Relaxed point defects in SrTa2N4 (Cmcm)

Each is one defect in a periodic cell, named by the atoms that it adds and removes. Nearby atoms may have rearranged, and its site needn't be the most stable one. Unless it was free, the lattice is the bulk crystal's, which may come from another functional.

Rb in place of one Sr atom (N56RbSr13Ta28, charge -1), loosely relaxed in r2SCAN:
98
Lattice="0 -10.5189 0 0 0 10.6526 -10.9579 -5.2594 0" pbc="T T T"
N -8.008 -5.251 0.006
Ta -10.83 -11.956 0.787
Ta -7.702 -11.952 0.786
Ta -4.572 -11.955 0.779
Ta -9.266 -6.721 0.76
Ta -6.135 -6.705 0.78
Ta -3.022 -6.672 0.772
Ta -1.449 -1.454 0.761
N -9.361 -13.167 1.068
N -6.279 -13.222 1.115
N -7.826 -7.987 1.083
N -4.709 -7.963 1.116
N -1.598 -7.915 1.055
N -3.173 -2.727 1.089
N -0.022 -2.726 1.083
N -7.826 -11.299 2.661
N -4.694 -11.317 2.66
Sr -6.257 -9.368 2.658
Sr -3.062 -9.377 2.656
Rb 0 -9.4 2.656
Sr -9.409 -9.346 2.658
N -9.349 -6.234 2.661
N -6.288 -6.068 2.66
N -3.149 -6.048 2.66
N -0.01 -6.047 2.66
Sr -7.924 -4.134 2.658
Sr -4.744 -4.11 2.657
Sr -1.596 -4.088 2.656
N -1.635 -0.961 2.661
N -6.285 -13.225 4.208
N -7.83 -7.989 4.241
N -4.713 -7.964 4.206
N -3.178 -2.726 4.236
N -0.026 -2.731 4.239
N -9.368 -13.17 4.255
N -1.604 -7.919 4.266
Ta -10.858 -11.952 4.517
Ta -7.724 -11.944 4.519
Ta -4.6 -11.947 4.523
Ta -9.292 -6.715 4.545
Ta -6.159 -6.701 4.524
Ta -3.043 -6.667 4.531
Ta -1.472 -1.448 4.543
N -9.549 -10.509 5.326
N -6.4 -10.512 5.33
N -3.279 -10.513 5.313
N -8.009 -5.254 5.307
N -4.87 -5.255 5.318
N -1.73 -5.241 5.327
N -0.176 -10.54 5.368
Ta -9.26 -14.328 6.11
Ta -10.827 -9.09 6.106
Ta -7.687 -9.089 6.105
Ta -4.564 -9.077 6.108
Ta -1.434 -9.084 6.101
Ta -6.137 -3.812 6.112
Ta -3.004 -3.818 6.112
N -7.827 -13.07 6.45
N -9.403 -7.824 6.447
N -6.268 -7.811 6.44
N -3.163 -7.8 6.443
N -0.006 -7.814 6.435
N -1.588 -2.553 6.447
N -4.722 -2.543 6.443
N -9.393 -14.965 7.987
Sr -9.407 -11.66 7.984
Sr -6.275 -11.657 7.984
Sr -3.145 -11.657 7.983
N -7.831 -9.716 7.986
N -4.7 -9.713 7.986
N -1.583 -9.689 7.987
Sr -7.845 -6.411 7.984
Sr -4.718 -6.406 7.985
Sr -1.586 -6.413 7.984
N -6.274 -4.46 7.987
N -3.152 -4.459 7.987
N -0.019 -4.462 7.986
Sr -0.019 -1.135 7.985
N -7.831 -13.067 9.525
N -9.408 -7.821 9.528
N -6.273 -7.806 9.535
N -3.166 -7.8 9.534
N -0.009 -7.81 9.54
N -1.594 -2.551 9.529
N -4.725 -2.541 9.533
Ta -9.282 -14.335 9.846
Ta -10.851 -9.095 9.848
Ta -4.587 -9.082 9.846
Ta -6.157 -3.818 9.843
Ta -3.026 -3.826 9.845
Ta -7.709 -9.096 9.851
Ta -1.452 -9.088 9.857
N -9.552 -10.503 10.639
N -6.403 -10.511 10.636
N -0.176 -10.539 10.598
N -4.868 -5.253 10.646
N -1.731 -5.239 10.638
N -3.28 -10.511 10.65

Rb in place of one Sr atom (N56RbSr13Ta28, charge +1), loosely relaxed in r2SCAN:
98
Lattice="0 -10.5189 0 0 0 10.6526 -10.9579 -5.2594 0" pbc="T T T"
N -9.492 -10.538 0.006
N -6.357 -10.539 0.023
N -7.726 -5.29 0.023
N -4.698 -5.26 -0.001
N -1.634 -5.255 0.016
N -0.859 -10.475 0.223
Ta -1.641 -1.758 0.487
Ta -7.838 -11.938 0.834
Ta -4.741 -11.909 0.753
Ta -9.302 -6.773 0.821
Ta -6.24 -6.708 0.811
Ta -3.124 -6.636 0.831
Ta -0.018 -6.689 0.867
N -9.414 -13.169 1.099
N -6.331 -13.214 1.139
N -7.749 -8.018 1.132
N -4.694 -7.959 1.134
N -1.623 -7.872 1.087
N -0.077 -2.704 1.137
N -3.192 -2.728 1.153
Sr -3.098 -9.34 2.615
N -7.853 -11.27 2.681
N -4.635 -11.335 2.678
Rb -0.139 -9.604 2.679
Sr -6.253 -9.373 2.689
Sr -9.419 -9.327 2.727
N -9.364 -6.311 2.718
N -6.269 -6.049 2.691
N -3.164 -6.026 2.69
N -0.018 -6.01 2.688
Sr -7.955 -4.155 2.651
Sr -4.75 -4.072 2.684
Sr -1.6 -4.098 2.752
N -9.389 -13.193 4.222
N -6.274 -13.188 4.203
N -4.701 -7.961 4.218
N -7.802 -7.974 4.287
N -1.597 -7.938 4.253
N -0.091 -2.664 4.298
N -3.08 -2.629 4.265
Ta -10.875 -11.998 4.519
Ta -7.75 -11.963 4.53
Ta -6.16 -6.698 4.538
Ta -4.646 -11.899 4.554
Ta -9.286 -6.701 4.628
Ta -3.04 -6.686 4.556
Ta -1.533 -1.565 5.006
N -9.533 -10.522 5.348
N -6.333 -10.524 5.328
N -7.946 -5.255 5.334
N -1.728 -5.242 5.347
N -3.194 -10.521 5.354
N -4.772 -5.235 5.364
N -0.104 -10.542 5.453
Ta -9.356 -14.366 6.132
Ta -10.82 -9.136 6.132
Ta -7.673 -9.102 6.137
Ta -4.585 -9.088 6.149
Ta -1.477 -9.092 6.147
Ta -3.201 -3.924 6.114
Ta -6.262 -3.827 6.153
N -7.84 -13.078 6.429
N -0.015 -7.814 6.443
N -4.732 -2.574 6.419
N -9.393 -7.854 6.468
N -6.247 -7.821 6.468
N -3.149 -7.813 6.458
N -1.592 -2.557 6.594
N -9.385 -14.939 7.972
Sr -9.389 -11.662 7.959
Sr -6.268 -11.694 8.008
Sr -3.197 -11.691 8.044
N -7.813 -9.74 8.002
N -4.713 -9.721 7.993
N -1.591 -9.735 7.993
Sr -7.85 -6.417 8.036
Sr -4.744 -6.426 8.005
Sr -1.592 -6.371 7.961
N -3.176 -4.454 7.99
N -0.005 -4.47 8.009
N -6.297 -4.446 8.001
Sr -10.929 -6.4 8.099
N -7.8 -13.053 9.537
N -6.296 -7.825 9.545
N -3.217 -7.786 9.522
N -0.027 -7.81 9.519
N -1.616 -2.62 9.467
N -9.403 -7.903 9.606
N -4.727 -2.595 9.599
Ta -9.413 -14.234 9.841
Ta -1.629 -8.962 9.801
Ta -10.871 -9.221 9.902
Ta -7.746 -9.12 9.88
Ta -4.675 -9.099 9.886
Ta -3.265 -3.947 9.891
Ta -6.354 -3.849 9.922
N -3.415 -10.544 10.618
N -10.426 -5.288 10.62

Rb in place of one Sr atom (N56RbSr13Ta28, charge +3), loosely relaxed in r2SCAN:
98
Lattice="0 -10.5189 0 0 0 10.6526 -10.9579 -5.2594 0" pbc="T T T"
N -3.224 -10.507 0.01
N -8.015 -5.259 0.009
N -4.816 -5.221 0.002
Ta -9.323 -6.798 0.495
Ta -1.497 -1.537 0.461
Ta -10.837 -11.962 0.796
Ta -7.709 -11.938 0.812
Ta -4.599 -11.904 0.798
Ta -6.149 -6.664 0.787
Ta -3.031 -6.644 0.782
N -0.052 -2.814 0.918
N -1.595 -7.9 1.043
N -9.346 -13.168 1.07
N -6.262 -13.199 1.131
N -7.888 -7.915 1.116
N -4.704 -7.922 1.127
N -3.094 -2.624 1.125
N -10.954 -11.316 2.66
N -7.826 -11.264 2.661
N -4.641 -11.265 2.661
Sr -9.426 -9.334 2.661
Sr -6.27 -9.33 2.659
Sr -3.053 -9.324 2.659
Rb -0.013 -9.254 2.657
N -10.283 -6.471 2.659
N -6.331 -6.042 2.662
N -3.127 -6.021 2.661
Sr -7.946 -4.137 2.658
Sr -4.723 -4.089 2.659
Sr -1.57 -4.08 2.661
N -0.575 -1.198 2.659
N -6.262 -13.197 4.19
N -7.888 -7.915 4.209
N -4.706 -7.922 4.198
N -3.096 -2.625 4.196
N -9.35 -13.169 4.251
N -1.599 -7.9 4.278
N -0.051 -2.812 4.405
Ta -10.851 -11.963 4.52
Ta -7.722 -11.938 4.506
Ta -4.609 -11.904 4.519
Ta -6.16 -6.66 4.531
Ta -3.045 -6.644 4.534
Ta -9.33 -6.799 4.829
Ta -1.507 -1.533 4.859
N -9.512 -10.529 5.344
N -6.365 -10.499 5.317
N -3.217 -10.508 5.308
N -8.007 -5.26 5.311
N -4.81 -5.22 5.318
N -0.143 -10.552 5.435
N -1.671 -5.221 5.359
Ta -9.302 -14.322 6.136
Ta -10.907 -9.25 6.082
Ta -7.689 -9.107 6.115
Ta -4.575 -9.055 6.11
Ta -1.453 -9.079 6.124
Ta -3.128 -3.859 6.129
Ta -6.201 -3.791 6.124
N -10.954 -13.072 6.435
N -7.817 -13.07 6.443
N -6.273 -7.802 6.405
N -3.16 -7.787 6.436
N -4.712 -2.548 6.415
N -9.404 -7.833 6.488
N -1.645 -2.546 6.522
N -9.384 -14.973 7.985
Sr -9.386 -11.659 7.986
Sr -6.268 -11.637 7.985
Sr -3.188 -11.627 7.986
N -7.812 -9.69 7.988
N -4.702 -9.669 7.987
N -1.593 -9.683 7.986
Sr -7.826 -6.406 7.988
Sr -4.728 -6.413 7.986
Sr -1.591 -6.426 7.986
N -3.169 -4.458 7.984
N -0.032 -4.469 7.985
N -6.273 -4.445 7.986
Sr -0.023 -1.155 7.985
N -1.645 -2.549 9.448
N -10.955 -13.072 9.539
N -7.817 -13.068 9.53
N -9.408 -7.832 9.484
N -3.163 -7.783 9.54
N -6.277 -7.8 9.573
N -4.713 -2.546 9.557
Ta -9.3 -14.322 9.834
Ta -1.457 -9.079 9.846
Ta -3.128 -3.859 9.835
Ta -6.199 -3.792 9.847
Ta -10.906 -9.244 9.882
Ta -7.697 -9.107 9.856
Ta -4.579 -9.053 9.859
N -0.152 -10.552 10.535
N -9.515 -10.526 10.624
N -1.679 -5.219 10.61
N -6.369 -10.497 10.652

Rb in place of one Sr atom (N56RbSr13Ta28, charge +2, atomic moments summing to 0.7 μB), loosely relaxed in r2SCAN:
98
Lattice="0 -10.5189 0 0 0 10.6526 -10.9579 -5.2594 0" pbc="T T T"
N -9.481 -10.531 0.006
N -6.329 -10.538 0.016
N -7.722 -5.29 0.03
N -1.622 -5.253 0.014
N -0.762 -10.452 0.178
Ta -1.673 -1.732 0.472
Ta -4.767 -11.908 0.746
Ta -7.857 -11.936 0.83
Ta -9.263 -6.804 0.843
Ta -6.213 -6.703 0.807
Ta -3.117 -6.643 0.828
Ta -0.025 -6.696 0.863
N -9.422 -13.186 1.082
N -6.332 -13.207 1.125
N -7.737 -8.03 1.133
N -4.679 -7.962 1.128
N -1.616 -7.898 1.071
N -3.186 -2.727 1.145
N -0.091 -2.665 1.123
Sr -3.111 -9.341 2.623
Sr -7.953 -4.157 2.64
N -7.861 -11.278 2.671
N -4.641 -11.343 2.67
Rb -0.161 -9.622 2.697
Sr -6.253 -9.377 2.686
Sr -9.424 -9.34 2.731
N -9.357 -6.296 2.708
N -6.26 -6.054 2.683
N -3.154 -6.031 2.684
N -0.022 -6.02 2.681
Sr -4.748 -4.073 2.681
Sr -1.597 -4.093 2.737
N -9.395 -13.21 4.221
N -6.283 -13.194 4.2
N -4.695 -7.962 4.215
N -7.804 -7.967 4.273
N -1.599 -7.941 4.254
N -0.089 -2.662 4.286
N -3.081 -2.631 4.254
Ta -10.874 -12.002 4.512
Ta -7.749 -11.969 4.525
Ta -4.644 -11.901 4.547
Ta -6.149 -6.695 4.535
Ta -9.278 -6.704 4.632
Ta -3.037 -6.683 4.553
Ta -1.533 -1.564 4.995
N -9.543 -10.523 5.341
N -6.343 -10.528 5.32
N -3.206 -10.523 5.344
N -7.947 -5.255 5.333
N -1.725 -5.241 5.342
N -0.113 -10.541 5.447
N -4.775 -5.233 5.36
Ta -9.351 -14.358 6.117
Ta -10.827 -9.132 6.112
Ta -7.671 -9.097 6.127
Ta -4.578 -9.085 6.139
Ta -1.472 -9.084 6.141
Ta -3.199 -3.915 6.101
Ta -6.262 -3.831 6.147
N -7.85 -13.08 6.43
N -0.012 -7.815 6.441
N -4.736 -2.576 6.411
N -9.391 -7.852 6.452
N -6.244 -7.822 6.457
N -3.142 -7.815 6.459
N -1.596 -2.553 6.581
Sr -9.39 -11.62 7.929
Sr -1.587 -6.338 7.94
N -9.4 -14.974 7.97
Sr -6.265 -11.693 7.999
Sr -3.201 -11.694 8.033
N -1.582 -9.761 7.989
N -7.805 -9.727 7.996
N -4.708 -9.719 7.992
Sr -7.845 -6.423 8.036
Sr -4.742 -6.426 7.999
N -6.3 -4.444 8.001
N -3.178 -4.442 7.982
N -0.003 -4.434 8.006
Sr -10.929 -6.432 8.055
N -7.797 -13.041 9.519
N -6.282 -7.832 9.547
N -3.214 -7.775 9.508
N -0.028 -7.782 9.486
N -1.622 -2.603 9.47
N -9.397 -7.889 9.609
N -4.726 -2.599 9.598
Ta -9.395 -14.183 9.768
Ta -1.633 -8.928 9.752
Ta -10.869 -9.211 9.908
Ta -7.739 -9.117 9.874
Ta -4.671 -9.111 9.878
Ta -6.343 -3.863 9.919
Ta -3.267 -3.949 9.883
N -3.359 -10.553 10.612
N -10.387 -5.267 10.629
N -4.698 -5.264 10.65

C in place of one N atom (CN55Sr14Ta28, charge -1), loosely relaxed in r2SCAN:
98
Lattice="0 -10.5189 0 0 0 10.6526 -10.9579 -5.2594 0" pbc="T T T"
Ta -4.655 -11.954 0.786
Ta -10.94 -11.933 0.783
Ta -7.786 -11.935 0.771
Ta -9.422 -6.665 0.754
Ta -6.281 -6.701 0.781
Ta -3.137 -6.678 0.766
Ta -1.52 -1.405 0.761
N -9.385 -13.198 1.092
N -6.256 -13.212 1.112
N -10.957 -7.95 1.114
N -7.8 -7.958 1.105
N -4.692 -7.95 1.11
N -1.564 -7.94 1.093
N -3.153 -2.699 1.105
N -10.952 -11.314 2.659
N -7.82 -11.32 2.661
N -4.689 -11.314 2.665
Sr -9.386 -9.357 2.654
Sr -6.257 -9.366 2.661
Sr -3.126 -9.358 2.657
Sr 0 -9.366 2.655
N -9.38 -6.074 2.663
N -6.262 -6.057 2.664
N -3.128 -6.063 2.662
Sr -7.832 -4.1 2.653
Sr -4.699 -4.11 2.658
Sr -1.57 -4.101 2.657
N -1.572 -0.812 2.667
N -9.393 -13.198 4.212
N -6.26 -13.204 4.212
N -7.826 -7.944 4.217
N -4.698 -7.942 4.214
N -1.564 -7.94 4.214
N -3.136 -2.685 4.219
N 0 -2.687 4.215
Ta -7.826 -11.938 4.533
Ta -4.699 -11.943 4.534
Ta -9.397 -6.677 4.532
Ta -6.269 -6.685 4.533
Ta -3.135 -6.677 4.534
Ta -0.002 -6.685 4.537
Ta -1.569 -1.421 4.534
N -9.387 -10.521 5.321
N -6.264 -10.521 5.323
N -3.125 -10.522 5.323
N -10.956 -5.261 5.323
N -7.828 -5.26 5.321
N -4.691 -5.259 5.322
N -1.564 -5.262 5.323
Ta -9.386 -14.362 6.111
Ta -10.955 -9.098 6.107
Ta -7.823 -9.104 6.113
Ta -4.691 -9.099 6.113
Ta -1.561 -9.105 6.114
Ta -6.259 -3.839 6.115
Ta -3.128 -3.846 6.114
N -10.954 -13.095 6.428
N -7.819 -13.096 6.427
N -9.391 -7.842 6.431
N -6.256 -7.84 6.433
N -3.131 -7.838 6.428
N -4.694 -2.581 6.434
N -1.561 -2.584 6.434
N -9.383 -14.968 7.979
Sr -9.385 -11.681 7.988
Sr -6.255 -11.669 7.984
Sr -3.122 -11.68 7.991
N -7.827 -9.719 7.983
N -4.693 -9.723 7.984
N -1.576 -9.707 7.981
Sr -10.955 -6.415 7.993
Sr -7.831 -6.425 7.99
Sr -4.699 -6.416 7.985
Sr -1.568 -6.427 7.989
N -6.266 -4.467 7.984
N -3.134 -4.462 7.985
N -0.003 -4.469 7.985
N -7.801 -13.078 9.537
N -6.262 -7.832 9.538
N -3.156 -7.823 9.54
N -0.001 -7.832 9.531
N -4.698 -2.569 9.535
N -9.392 -7.844 9.552
N -1.568 -2.583 9.556
Ta -9.439 -14.373 9.886
Ta -7.828 -9.104 9.879
Ta -4.681 -9.082 9.866
Ta -1.543 -9.117 9.888
Ta -0.023 -3.85 9.862
Ta -6.31 -3.823 9.864
Ta -3.177 -3.845 9.876
N -9.398 -10.524 10.648
N -6.304 -10.524 10.65
C -10.956 -5.259 10.649
N -7.785 -5.262 10.65
N -4.643 -5.259 10.647
N -1.546 -5.261 10.648
N -3.162 -10.521 10.65

C in place of one N atom (CN55Sr14Ta28, charge +1), loosely relaxed in r2SCAN:
98
Lattice="0 -10.5189 0 0 0 10.6526 -10.9579 -5.2594 0" pbc="T T T"
N -6.444 -10.547 0.049
N -7.958 -5.267 0.019
Ta -10.867 -11.942 0.733
Ta -7.703 -12.003 0.801
Ta -4.57 -11.956 0.78
Ta -9.27 -6.711 0.81
Ta -6.154 -6.7 0.806
Ta -3.041 -6.666 0.789
Ta -1.443 -1.416 0.766
N -9.434 -13.251 1.107
N -6.259 -13.247 1.113
N -7.838 -7.971 1.126
N -4.702 -7.968 1.103
N -1.576 -7.957 1.062
N -3.131 -2.694 1.087
N 0 -2.688 1.098
Sr -3.164 -9.369 2.629
N -3.161 -6.054 2.632
N -0.035 -6.024 2.581
Sr -4.725 -4.114 2.645
Sr -1.612 -4.053 2.626
N -1.575 -0.808 2.648
N -7.918 -11.501 2.748
N -4.716 -11.327 2.651
Sr -9.4 -9.413 2.662
Sr -6.318 -9.424 2.676
Sr -0.041 -9.322 2.69
N -9.425 -6.022 2.655
N -6.306 -6.043 2.651
Sr -7.869 -4.069 2.734
N -6.257 -13.219 4.24
N -7.873 -7.971 4.207
N -4.762 -7.988 4.17
N -1.679 -7.915 4.166
N -3.161 -2.695 4.213
N -0.012 -2.736 4.185
Ta -0.338 -6.538 4.436
Ta -4.738 -11.999 4.515
Ta -9.539 -6.705 4.498
Ta -6.444 -6.693 4.525
Ta -3.383 -6.691 4.53
Ta -1.62 -1.391 4.531
N -9.756 -13.136 4.644
Ta -7.862 -11.876 4.681
N -6.343 -10.544 5.331
N -3.068 -10.513 5.291
N -7.749 -5.29 5.29
N -4.684 -5.264 5.314
N -1.605 -5.204 5.317
N -0.009 -0.097 5.278
N -9.342 -10.437 5.371
C -10.612 -13.131 5.968
Ta -1.555 -9.141 5.997
Ta -10.861 -9.092 6.129
Ta -7.816 -9.1 6.125
Ta -4.685 -9.078 6.124
Ta -6.127 -3.837 6.114
Ta -3.024 -3.813 6.115
Ta -9.205 -14.556 6.225
N -7.767 -13.127 6.425
N -9.392 -7.797 6.442
N -6.244 -7.825 6.41
N -3.152 -7.82 6.377
N -1.541 -2.555 6.416
N -4.66 -2.55 6.452
N -1.501 -9.589 7.887
Sr -1.538 -6.431 7.918
Sr -9.355 -11.703 7.958
Sr -6.247 -11.684 8.001
Sr -3.097 -11.629 7.973
N -10.933 -9.736 7.978
N -7.81 -9.71 7.999
N -4.69 -9.722 7.968
Sr -7.784 -6.465 8.03
Sr -4.677 -6.41 7.979
N -9.371 -4.525 8.049
N -6.234 -4.469 7.99
N -3.091 -4.479 7.974
Sr -0.011 -1.151 7.986
N -10.936 -13.057 9.506
N -9.388 -7.816 9.544
N -3.132 -7.812 9.506
N -4.688 -2.561 9.532
N -1.556 -2.551 9.527
N -7.821 -13.091 9.564
N -6.262 -7.84 9.559
Ta -1.41 -9.041 9.849
Ta -2.979 -3.83 9.836
Ta -9.233 -14.354 9.94
Ta -10.818 -9.089 9.851
Ta -7.705 -9.115 9.879
Ta -4.551 -9.059 9.859
Ta -6.103 -3.848 9.859
N -9.527 -10.514 10.647
N -3.278 -10.515 10.627
N -0.164 -10.498 10.625
N -1.69 -5.253 10.633
N -4.821 -5.274 10.651

C in place of one N atom (CN55Sr14Ta28, charge +3), loosely relaxed in r2SCAN:
98
Lattice="0 -10.5189 0 0 0 10.6526 -10.9579 -5.2594 0" pbc="T T T"
N -9.584 -10.54 0.042
N -6.423 -10.517 0.011
N -0.156 -10.525 0.02
N -7.983 -5.276 0.002
N -4.821 -5.267 0.008
N -1.697 -5.276 0.019
Ta -10.91 -12.033 0.564
Ta -7.727 -11.94 0.804
Ta -4.583 -11.936 0.802
Ta -9.295 -6.72 0.811
Ta -6.197 -6.687 0.804
Ta -3.118 -6.667 0.76
Ta -1.459 -1.465 0.81
N -1.667 -8.033 1.02
N -9.464 -13.196 1.12
N -6.274 -13.205 1.107
N -7.852 -7.982 1.135
N -4.74 -7.955 1.1
N -3.13 -2.696 1.128
N -0.015 -2.723 1.148
Sr -10.945 -14.656 2.641
N -3.201 -6.052 2.64
Sr -4.728 -4.08 2.642
N -7.852 -11.354 2.684
N -4.667 -11.318 2.665
Sr -9.448 -9.44 2.693
Sr -6.276 -9.392 2.653
Sr -3.143 -9.316 2.67
N -9.398 -6.059 2.671
N -6.308 -6.037 2.655
Sr -7.853 -4.076 2.681
Sr -1.565 -4.14 2.697
N -1.569 -0.78 2.667
C -0.441 -6.614 2.843
N -1.211 -7.358 3.568
N -6.223 -13.215 4.218
N -7.861 -7.962 4.2
N -4.731 -7.905 4.197
N -3.094 -2.705 4.212
N -0.001 -2.701 4.227
N -9.35 -13.159 4.283
Ta -4.533 -11.95 4.542
Ta -9.37 -6.688 4.523
Ta -6.299 -6.714 4.503
Ta -1.475 -1.406 4.515
Ta -7.615 -11.937 4.58
Ta -3.244 -6.508 4.579
Ta -10.691 -11.918 4.897
N -6.265 -10.495 5.327
N -3.151 -10.537 5.309
N -0.065 -10.504 5.29
N -7.901 -5.262 5.326
N -4.695 -5.276 5.297
N -9.4 -10.458 5.423
N -1.629 -5.188 5.403
Ta -4.747 -9.11 6.05
Ta -9.28 -14.4 6.099
Ta -6.161 -3.82 6.141
Ta -1.567 -9.236 6.219
Ta -10.944 -9.063 6.179
Ta -7.853 -9.069 6.172
N -3.011 -7.842 6.18
Ta -3.011 -3.802 6.16
N -7.79 -13.092 6.435
N -0.068 -7.861 6.429
N -6.276 -7.821 6.419
N -4.685 -2.554 6.434
N -9.395 -7.798 6.463
N -1.553 -2.52 6.477
N -4.699 -9.659 7.928
Sr -4.696 -6.424 7.95
N -9.396 -14.936 7.984
Sr -9.381 -11.697 8.032
Sr -6.257 -11.657 8.005
Sr -3.168 -11.679 8.02
N -7.847 -9.731 8.005
N -1.613 -9.748 7.993
Sr -10.949 -6.408 8.035
Sr -7.829 -6.39 8.004
Sr -1.602 -6.439 7.97
N -6.236 -4.459 7.99
N -3.128 -4.454 8.011
N -0.007 -4.481 8.013
N -6.293 -7.812 9.536
N -3.184 -7.812 9.511
N -0.054 -7.846 9.523
N -7.845 -13.097 9.572
N -9.409 -7.828 9.568
N -4.695 -2.566 9.56
N -1.565 -2.563 9.562
Ta -4.609 -9.066 9.837
Ta -9.264 -14.375 9.881
Ta -10.857 -9.096 9.88
Ta -7.717 -9.077 9.877
Ta -6.128 -3.826 9.881
Ta -3.013 -3.832 9.876
Ta -1.52 -9.14 9.98
N -3.276 -10.497 10.628

C in place of one N atom (CN55Sr14Ta28, atomic moments summing to 0.7 μB), relaxed in r2SCAN:
98
Lattice="0 -10.5189 0 0 0 10.6526 -10.9579 -5.2594 0" pbc="T T T"
Ta -7.926 -11.955 0.776
Ta -4.78 -11.954 0.778
Ta -9.498 -6.695 0.767
Ta -6.373 -6.705 0.775
Ta -3.253 -6.711 0.761
Ta -0.114 -6.701 0.783
Ta -1.633 -1.395 0.776
N -9.374 -13.227 1.102
N -6.239 -13.23 1.096
N -10.944 -7.976 1.101
N -7.797 -7.984 1.104
N -4.684 -7.972 1.12
N -1.551 -7.964 1.114
N -3.121 -2.721 1.083
Sr -9.373 -9.377 2.649
Sr -7.811 -4.114 2.647
Sr -4.681 -4.114 2.646
Sr -1.552 -4.107 2.638
Sr -10.941 -14.631 2.666
N -10.948 -11.33 2.665
N -7.816 -11.335 2.659
N -4.68 -11.339 2.656
Sr -6.24 -9.386 2.657
Sr -3.115 -9.377 2.662
N -9.381 -6.081 2.655
N -6.254 -6.074 2.66
N -3.119 -6.072 2.663
N -1.561 -0.818 2.658
N -9.376 -13.229 4.214
N -6.248 -13.233 4.211
N -10.938 -7.975 4.215
N -7.807 -7.968 4.213
N -4.675 -7.965 4.219
N -1.547 -7.965 4.219
N -3.111 -2.715 4.211
Ta -7.936 -11.959 4.526
Ta -4.81 -11.964 4.529
Ta -9.495 -6.701 4.531
Ta -6.358 -6.689 4.524
Ta -3.227 -6.681 4.516
Ta -0.099 -6.69 4.53
Ta -1.675 -1.444 4.533
N -9.238 -10.529 5.321
N -6.101 -10.531 5.318
N -2.963 -10.529 5.32
N -10.796 -5.272 5.322
N -7.672 -5.271 5.324
N -4.547 -5.268 5.323
N -1.415 -5.27 5.323
Ta -9.505 -14.35 6.112
Ta -7.951 -9.084 6.105
Ta -4.818 -9.086 6.108
Ta -1.679 -9.084 6.105
Ta -6.379 -3.832 6.115
Ta -3.252 -3.836 6.114
Ta -0.126 -3.832 6.103
N -10.939 -13.078 6.431
N -7.811 -13.078 6.431
N -9.379 -7.821 6.433
N -6.249 -7.822 6.431
N -3.114 -7.824 6.437
N -4.679 -2.557 6.427
N -1.55 -2.559 6.429
N -9.385 -14.971 7.983
Sr -9.371 -11.67 7.985
Sr -6.239 -11.668 7.983
Sr -3.112 -11.674 7.985
N -10.947 -9.715 7.983
N -7.812 -9.707 7.983
N -4.678 -9.707 7.982
N -1.568 -9.701 7.99
Sr -10.941 -6.415 7.982
Sr -7.81 -6.412 7.994
Sr -4.678 -6.406 7.988
Sr -1.551 -6.421 7.999
N -6.255 -4.453 7.984
N -3.119 -4.449 7.983
N -10.944 -13.07 9.538
N -7.799 -13.065 9.533
N -9.371 -7.833 9.538
N -6.234 -7.819 9.544
N -4.681 -2.56 9.526
N -1.546 -2.579 9.528
N -3.125 -7.806 9.557
Ta -9.504 -14.346 9.866
Ta -7.909 -9.101 9.865
Ta -4.767 -9.084 9.862
Ta -1.63 -9.125 9.882
Ta -6.377 -3.821 9.863
Ta -3.24 -3.821 9.874
Ta -0.092 -3.844 9.857
N -9.238 -10.527 10.644
N -6.127 -10.526 10.643
N -3.029 -10.528 10.647
C -10.907 -5.272 10.643
N -7.677 -5.272 10.647
N -4.54 -5.272 10.646
N -1.403 -5.272 10.648
